Relaxed point defects in Cd3Mg2P2SiO12 (I41/acd)

Each is one defect in a periodic cell, named by the atoms that it adds and removes. Nearby atoms may have rearranged, and its site needn't be the most stable one. Unless it was free, the lattice is the bulk crystal's, which may come from another functional.

One interstitial H atom (Cd24HMg16O96P16Si8, charge +1), loosely relaxed in r2SCAN+rVV10:
161
Lattice="11.9456 0 0 0 -11.9456 0 0 0 -11.9654" pbc="T T T"
P 8.966 -4.489 -11.964
Cd 2.984 -4.444 -11.96
P 2.989 -1.468 -11.953
Cd 8.958 -1.522 -11.957
O 5.296 -10.042 -11.56
O 6.583 -7.812 -11.576
O 0.654 -4.083 -11.523
O 11.303 -1.875 -11.516
O 4.069 -6.498 -11.379
O 10.041 -5.442 -11.382
O 1.91 -0.514 -11.379
O 7.873 -11.297 -11.323
O 9.552 -9.481 -10.897
O 2.451 -8.396 -10.881
O 8.403 -3.555 -10.872
O 3.554 -2.403 -10.864
Si 5.886 -8.884 -10.566
Cd 0.035 -8.936 -10.481
Si 0.012 -2.979 -10.469
Cd 5.968 -2.997 -10.464
H 7.453 -10.352 -10.26
O 11.353 -11.38 -10.072
O 0.575 -6.529 -10.068
O 6.534 -5.423 -10.058
O 5.471 -0.53 -10.039
O 3.547 -10.852 -9.56
O 7.108 -9.622 -9.623
O 8.412 -7.081 -9.569
O 2.46 -4.885 -9.55
O 9.474 -1.104 -9.568
O 4.914 -8.326 -9.385
O 10.859 -3.638 -9.417
O 1.11 -2.322 -9.414
Cd 1.471 -11.943 -8.976
P 4.495 -11.919 -8.972
Mg 2.987 -8.957 -8.973
Mg 9.03 -8.933 -8.963
P 1.513 -5.969 -8.977
P 7.477 -5.995 -8.978
Cd 10.489 -5.978 -8.982
Cd 4.499 -5.941 -8.956
Mg 2.987 -2.969 -8.966
Mg 8.988 -3.042 -8.976
P 10.415 -0.005 -8.994
Cd 7.45 -0.264 -8.766
O 1.118 -9.615 -8.538
O 10.867 -8.312 -8.534
O 4.854 -3.639 -8.518
O 7.097 -2.447 -8.509
O 9.411 -10.891 -8.443
O 2.475 -7.046 -8.41
O 8.448 -4.937 -8.398
O 3.552 -1.051 -8.392
O 5.455 -11.345 -7.889
O 6.53 -6.549 -7.89
O 0.57 -5.424 -7.885
O 11.348 -0.543 -7.894
Si 0.016 -8.969 -7.481
Cd 0.012 -2.994 -7.474
Si 5.96 -3.029 -7.453
Cd 5.937 -8.954 -7.448
O 3.544 -9.527 -7.076
O 8.385 -8.413 -7.095
O 2.432 -3.545 -7.067
O 9.507 -2.425 -7.065
O 1.908 -11.423 -6.57
O 10.033 -6.519 -6.579
O 4.059 -5.447 -6.556
O 7.877 -0.542 -6.508
O 11.292 -10.073 -6.446
O 0.655 -7.862 -6.43
O 6.614 -4.121 -6.406
O 5.349 -1.882 -6.432
P 2.982 -10.47 -5.989
Cd 8.963 -10.44 -5.974
Cd 2.977 -7.485 -5.979
P 8.951 -7.464 -6.004
Mg 5.965 -5.984 -5.974
Mg 11.944 -5.978 -5.986
P 2.984 -4.492 -5.978
Cd 8.966 -4.473 -5.972
Cd 2.981 -1.52 -5.971
P 8.972 -1.499 -5.956
Mg 0.001 -0.004 -5.99
Mg 5.96 -11.943 -5.946
O 6.619 -10.062 -5.544
O 5.313 -7.852 -5.53
O 11.297 -4.097 -5.536
O 0.643 -1.881 -5.539
O 4.058 -11.426 -5.415
O 7.878 -6.515 -5.423
O 1.906 -5.444 -5.404
O 10.042 -0.534 -5.396
O 2.43 -9.524 -4.903
O 9.509 -8.412 -4.921
O 3.547 -3.548 -4.894
O 8.409 -2.441 -4.878
Cd 0.001 -8.964 -4.491
Si 5.971 -8.959 -4.49
Si 0.002 -2.991 -4.487
Cd 5.969 -2.991 -4.473
O 0.569 -11.387 -4.084
O 11.375 -6.534 -4.087
O 5.409 -5.409 -4.078
O 6.535 -0.551 -4.057
O 8.44 -10.868 -3.567
O 3.51 -7.04 -3.57
O 9.476 -4.898 -3.572
O 2.464 -1.074 -3.568
O 7.082 -8.311 -3.45
O 4.864 -9.614 -3.448
O 1.111 -3.631 -3.436
O 10.842 -2.344 -3.436
P 1.51 -11.943 -2.995
Cd 4.503 -11.944 -2.977
P 7.49 -11.941 -2.979
Mg 2.985 -8.953 -3.001
Mg 8.965 -8.953 -3.012
Cd 1.466 -5.965 -2.997
P 4.461 -5.962 -2.993
Cd 7.439 -5.965 -2.996
P 10.435 -5.973 -3
Mg 2.989 -2.98 -2.986
Mg 8.966 -2.99 -2.98
Cd 10.485 -0.008 -3.005
O 1.109 -8.31 -2.556
O 10.838 -9.607 -2.548
O 7.083 -3.622 -2.533
O 4.87 -2.323 -2.533
O 2.461 -10.863 -2.417
O 9.479 -7.05 -2.426
O 3.511 -4.888 -2.411
O 8.444 -1.073 -2.405
O 6.56 -11.377 -1.884
O 5.408 -6.517 -1.907
O 11.376 -5.414 -1.912
O 0.565 -0.549 -1.905
Si 0.001 -8.951 -1.508
Cd 5.963 -8.939 -1.542
Cd 0.008 -2.98 -1.498
Si 5.981 -2.967 -1.488
O 8.424 -9.492 -1.099
O 3.542 -8.381 -1.096
O 9.525 -3.545 -1.081
O 2.437 -2.411 -1.076
O 10.005 -11.439 -0.57
O 1.915 -6.486 -0.575
O 7.889 -5.441 -0.576
O 4.065 -0.512 -0.56
O 0.632 -10.063 -0.451
O 11.311 -7.84 -0.459
O 5.327 -4.068 -0.438
O 6.636 -1.863 -0.431
Mg 5.963 -11.943 -0.002
Cd 2.952 -10.422 -0.034
P 8.994 -10.421 -0.019
Cd 8.984 -7.459 -0.033
P 2.991 -7.44 -0.005
Mg 0.006 -5.962 -0.006
Mg 5.967 -5.935 -0.018
Mg 0.001 -0.001 -0.002

One interstitial H atom (Cd24HMg16O96P16Si8, charge -1), relaxed in r2SCAN+rVV10:
161
Lattice="11.9456 0 0 0 -11.9456 0 0 0 -11.9654" pbc="T T T"
Mg 5.988 -11.929 -11.953
Cd 8.938 -7.502 -11.957
P 2.972 -7.445 -11.961
Mg 11.94 -5.987 -11.957
P 8.964 -4.499 -11.957
Cd 8.966 -1.516 -11.946
O 6.573 -7.809 -11.574
O 5.3 -10.048 -11.549
O 0.649 -4.111 -11.527
O 11.306 -1.902 -11.533
O 7.905 -11.432 -11.392
O 4.049 -6.49 -11.389
O 10.035 -5.458 -11.386
O 1.922 -0.537 -11.415
O 9.559 -9.533 -10.895
O 2.418 -8.388 -10.873
O 8.41 -3.552 -10.873
O 3.557 -2.426 -10.892
Cd 11.934 -8.987 -10.465
Si 5.95 -8.921 -10.514
Si 0.001 -3.006 -10.477
Cd 5.978 -2.967 -10.464
O 11.474 -11.47 -10.115
O 0.564 -6.532 -10.057
O 6.537 -5.407 -10.069
O 5.421 -0.531 -10.05
O 3.481 -10.877 -9.584
O 7.108 -9.537 -9.564
O 8.432 -7.039 -9.579
O 2.468 -4.909 -9.553
O 9.502 -1.074 -9.541
O 4.861 -8.317 -9.421
O 10.837 -3.643 -9.427
O 1.114 -2.373 -9.437
Mg 2.988 -8.967 -8.968
Mg 8.95 -8.973 -8.968
P 1.51 -5.979 -8.973
Cd 4.512 -5.991 -8.973
P 7.48 -5.971 -8.983
Cd 10.472 -5.98 -8.958
Mg 2.988 -3.006 -8.987
Mg 8.961 -2.98 -8.961
Cd 1.487 -0.014 -8.983
P 4.433 -0.006 -8.989
P 10.511 -0.021 -9.013
Cd 7.465 -11.868 -8.876
O 9.684 -10.817 -8.479
O 1.093 -9.602 -8.528
O 10.84 -8.28 -8.519
O 4.867 -3.634 -8.531
O 7.076 -2.337 -8.54
O 2.463 -7.054 -8.395
O 8.436 -4.9 -8.399
O 3.476 -1.102 -8.449
O 5.282 -11.396 -7.855
O 6.531 -6.521 -7.899
O 0.57 -5.418 -7.886
O 11.433 -0.597 -7.908
H 7.552 -10.539 -7.479
Cd 6.07 -9.056 -7.479
Si 11.935 -8.956 -7.475
Cd 0.008 -2.994 -7.479
Si 5.97 -2.976 -7.483
O 3.535 -9.517 -7.059
O 8.409 -8.268 -7.103
O 2.432 -3.556 -7.072
O 9.556 -2.473 -7.05
O 1.914 -11.422 -6.558
O 4.068 -5.449 -6.563
O 10.061 -6.462 -6.509
O 7.831 -0.724 -6.478
O 11.297 -10.063 -6.418
O 0.648 -7.853 -6.427
O 6.616 -4.079 -6.43
O 5.294 -1.88 -6.438
Cd 8.881 -10.451 -6.081
Mg 5.987 -11.937 -5.99
P 2.985 -10.466 -5.974
Cd 3.005 -7.498 -5.985
P 8.966 -7.42 -5.969
Mg 0.019 -5.974 -5.971
Mg 5.981 -5.975 -5.99
P 2.993 -4.496 -5.985
Cd 8.974 -4.473 -5.975
Cd 2.994 -1.512 -6
Mg 11.94 -0.001 -5.997
P 8.981 -1.552 -5.944
O 5.331 -7.847 -5.536
O 11.332 -4.1 -5.521
O 0.657 -1.878 -5.531
O 4.053 -11.418 -5.378
O 6.55 -10.095 -5.394
O 7.891 -6.468 -5.373
O 1.923 -5.454 -5.405
O 10.034 -0.543 -5.416
O 2.421 -9.523 -4.889
O 9.491 -8.407 -4.907
O 3.546 -3.55 -4.901
O 8.484 -2.515 -4.842
Cd 11.926 -8.965 -4.494
Si 0.02 -2.987 -4.481
Cd 6.001 -2.975 -4.493
Si 5.935 -8.936 -4.444
O 0.566 -11.396 -4.085
O 11.385 -6.543 -4.066
O 5.402 -5.405 -4.084
O 6.547 -0.6 -4.063
O 8.446 -10.891 -3.566
O 3.504 -7.036 -3.568
O 2.472 -1.076 -3.572
O 9.497 -4.908 -3.543
O 4.823 -9.559 -3.383
O 7.062 -8.286 -3.409
O 1.125 -3.635 -3.431
O 10.862 -2.346 -3.424
Cd 4.516 -11.924 -3.001
Mg 8.943 -8.974 -3.004
Mg 2.958 -8.947 -2.983
Cd 1.469 -5.97 -2.988
P 4.459 -5.958 -2.997
Cd 7.441 -5.971 -2.987
P 10.442 -5.99 -2.977
Mg 3.001 -2.981 -3.001
Mg 8.981 -3.005 -2.958
P 1.513 -0.005 -3.001
P 7.489 -0.016 -2.988
Cd 10.475 -0.006 -3.012
O 10.834 -9.606 -2.551
O 4.875 -2.341 -2.552
O 1.092 -8.31 -2.548
O 7.085 -3.637 -2.534
O 2.458 -10.873 -2.417
O 9.488 -7.068 -2.406
O 3.504 -4.885 -2.417
O 8.442 -1.09 -2.402
O 6.543 -11.393 -1.908
O 5.396 -6.506 -1.906
O 11.388 -5.431 -1.893
O 0.569 -0.569 -1.919
Si 11.938 -8.963 -1.497
Cd 5.963 -8.949 -1.496
Cd 0.015 -3 -1.496
Si 5.977 -2.979 -1.495
O 8.407 -9.529 -1.084
O 3.519 -8.382 -1.087
O 9.529 -3.555 -1.073
O 2.446 -2.428 -1.099
O 10.05 -11.428 -0.591
O 1.899 -6.49 -0.575
O 7.887 -5.444 -0.575
O 4.082 -0.529 -0.587
O 0.65 -10.071 -0.458
O 11.301 -7.861 -0.441
O 5.324 -4.079 -0.445
O 6.62 -1.875 -0.442
P 8.976 -10.475 -0.004
Cd 2.985 -10.427 -0.006
Mg 5.961 -5.944 -0.01
Cd 2.984 -4.455 -0.004
P 3.004 -1.482 -0.016
Mg 0.019 -0.021 -0.034

One interstitial H atom (Cd24HMg16O96P16Si8, atomic moments summing to 0.7 μB), relaxed in r2SCAN+rVV10:
161
Lattice="11.9456 0 0 0 -11.9456 0 0 0 -11.9654" pbc="T T T"
Mg 11.944 -5.976 -11.963
P 8.961 -4.497 -11.962
O 5.316 -10.062 -11.53
O 6.603 -7.843 -11.534
O 0.646 -4.097 -11.523
O 11.301 -1.886 -11.523
O 7.886 -11.427 -11.389
O 4.06 -6.497 -11.388
O 10.035 -5.452 -11.385
O 1.911 -0.527 -11.394
O 9.525 -9.526 -10.882
O 2.427 -8.395 -10.879
O 8.403 -3.552 -10.876
O 3.545 -2.424 -10.882
Si 5.963 -8.952 -10.487
Cd 11.943 -8.966 -10.468
Si 0.001 -2.992 -10.472
Cd 5.972 -2.987 -10.472
O 11.401 -11.409 -10.073
O 0.564 -6.534 -10.06
O 6.534 -5.416 -10.061
O 5.405 -0.553 -10.061
O 3.5 -10.874 -9.562
O 8.434 -7.047 -9.557
O 2.463 -4.902 -9.553
O 7.089 -9.588 -9.462
O 9.49 -1.078 -9.548
O 4.862 -8.318 -9.423
O 10.841 -3.636 -9.42
O 1.107 -2.349 -9.423
Mg 2.98 -8.964 -8.975
Mg 8.965 -8.957 -8.976
P 1.509 -5.976 -8.974
Cd 4.502 -5.969 -8.975
P 7.48 -5.974 -8.976
Cd 10.477 -5.973 -8.969
Mg 2.985 -2.994 -8.978
Mg 8.963 -2.991 -8.97
Cd 1.47 -0.005 -8.978
P 4.451 -0.004 -8.978
Cd 7.443 -0.018 -8.987
P 10.455 -0.005 -8.981
O 1.102 -9.609 -8.526
O 10.841 -8.307 -8.528
O 4.868 -3.632 -8.532
O 7.079 -2.343 -8.534
O 9.523 -10.861 -8.414
O 2.463 -7.052 -8.398
O 8.434 -4.901 -8.395
O 3.497 -1.085 -8.413
O 5.375 -11.395 -7.881
O 6.532 -6.529 -7.889
O 0.567 -5.419 -7.887
O 11.393 -0.57 -7.893
H 7.452 -10.439 -7.478
Si 11.943 -8.959 -7.478
Cd 5.953 -8.939 -7.478
Cd 0.006 -2.992 -7.479
Si 5.972 -2.985 -7.48
O 3.543 -9.519 -7.066
O 8.408 -8.362 -7.076
O 2.432 -3.554 -7.07
O 9.529 -2.435 -7.063
O 1.914 -11.42 -6.56
O 4.065 -5.45 -6.559
O 10.044 -6.483 -6.545
O 7.874 -0.564 -6.543
O 11.302 -10.066 -6.423
O 0.644 -7.855 -6.425
O 6.621 -4.088 -6.43
O 5.321 -1.883 -6.429
P 2.988 -10.467 -5.98
Cd 8.977 -10.43 -5.97
Cd 2.982 -7.489 -5.981
P 8.962 -7.437 -5.979
Mg 0.007 -5.972 -5.979
Mg 5.977 -5.966 -5.981
P 2.99 -4.495 -5.982
Cd 8.965 -4.457 -5.979
Cd 2.987 -1.518 -5.987
P 8.964 -1.496 -5.975
Mg 0.004 -0.004 -5.986
Mg 5.97 -0.006 -5.98
O 6.602 -10.076 -5.495
O 5.331 -7.849 -5.533
O 11.308 -4.093 -5.534
O 0.65 -1.882 -5.537
O 4.061 -11.42 -5.399
O 7.888 -6.486 -5.395
O 1.915 -5.45 -5.404
O 10.037 -0.532 -5.409
O 2.429 -9.521 -4.895
O 9.512 -8.391 -4.896
O 3.547 -3.551 -4.897
O 8.422 -2.442 -4.883
Cd 0 -8.96 -4.485
Si 5.965 -8.95 -4.47
Si 0.005 -2.987 -4.484
Cd 5.979 -2.985 -4.488
O 0.565 -11.39 -4.081
O 11.383 -6.532 -4.075
O 5.408 -5.414 -4.077
O 6.54 -0.566 -4.074
O 8.44 -10.873 -3.568
O 3.51 -7.047 -3.568
O 9.486 -4.898 -3.562
O 2.466 -1.076 -3.572
O 4.857 -9.59 -3.422
O 7.076 -8.303 -3.427
O 1.11 -3.633 -3.434
O 10.844 -2.343 -3.434
Cd 4.507 -11.943 -2.992
Mg 2.977 -8.956 -2.988
Mg 8.956 -8.96 -2.989
Cd 1.468 -5.972 -2.99
P 4.462 -5.97 -2.991
Cd 7.443 -5.966 -2.984
P 10.439 -5.975 -2.987
Mg 2.989 -2.985 -2.994
Mg 8.965 -2.99 -2.982
P 1.51 -0.002 -2.995
P 7.484 -0.004 -2.992
Cd 10.479 -0.002 -2.991
O 10.838 -9.605 -2.547
O 1.101 -8.312 -2.546
O 7.08 -3.631 -2.543
O 4.868 -2.339 -2.548
O 2.462 -10.871 -2.417
O 9.484 -7.051 -2.412
O 3.508 -4.895 -2.414
O 8.44 -1.077 -2.413
O 6.54 -11.388 -1.908
O 5.406 -6.526 -1.905
O 11.383 -5.418 -1.902
O 0.566 -0.561 -1.909
Cd 5.971 -8.958 -1.496
Si 11.943 -8.96 -1.495
Cd 0.003 -2.989 -1.496
Si 5.973 -2.984 -1.496
O 8.4 -9.527 -1.084
O 3.539 -8.393 -1.086
O 9.52 -3.553 -1.082
O 2.431 -2.424 -1.09
O 10.036 -11.427 -0.578
O 1.908 -6.495 -0.577
O 7.884 -5.449 -0.574
O 4.063 -0.525 -0.58
O 0.644 -10.067 -0.447
O 11.298 -7.855 -0.443
O 5.325 -4.088 -0.446
O 6.618 -1.879 -0.444
Mg 5.973 -11.943 -0.003
P 8.963 -10.471 0.001
Cd 2.979 -10.429 -0.007
Cd 8.956 -7.494 0.001
P 2.983 -7.449 0
Mg 5.97 -5.964 -0.003
Cd 2.985 -4.455 -0.002
P 2.988 -1.48 -0.004
Cd 8.961 -1.521 -0.001
Mg 0.003 -0.006 -0.009
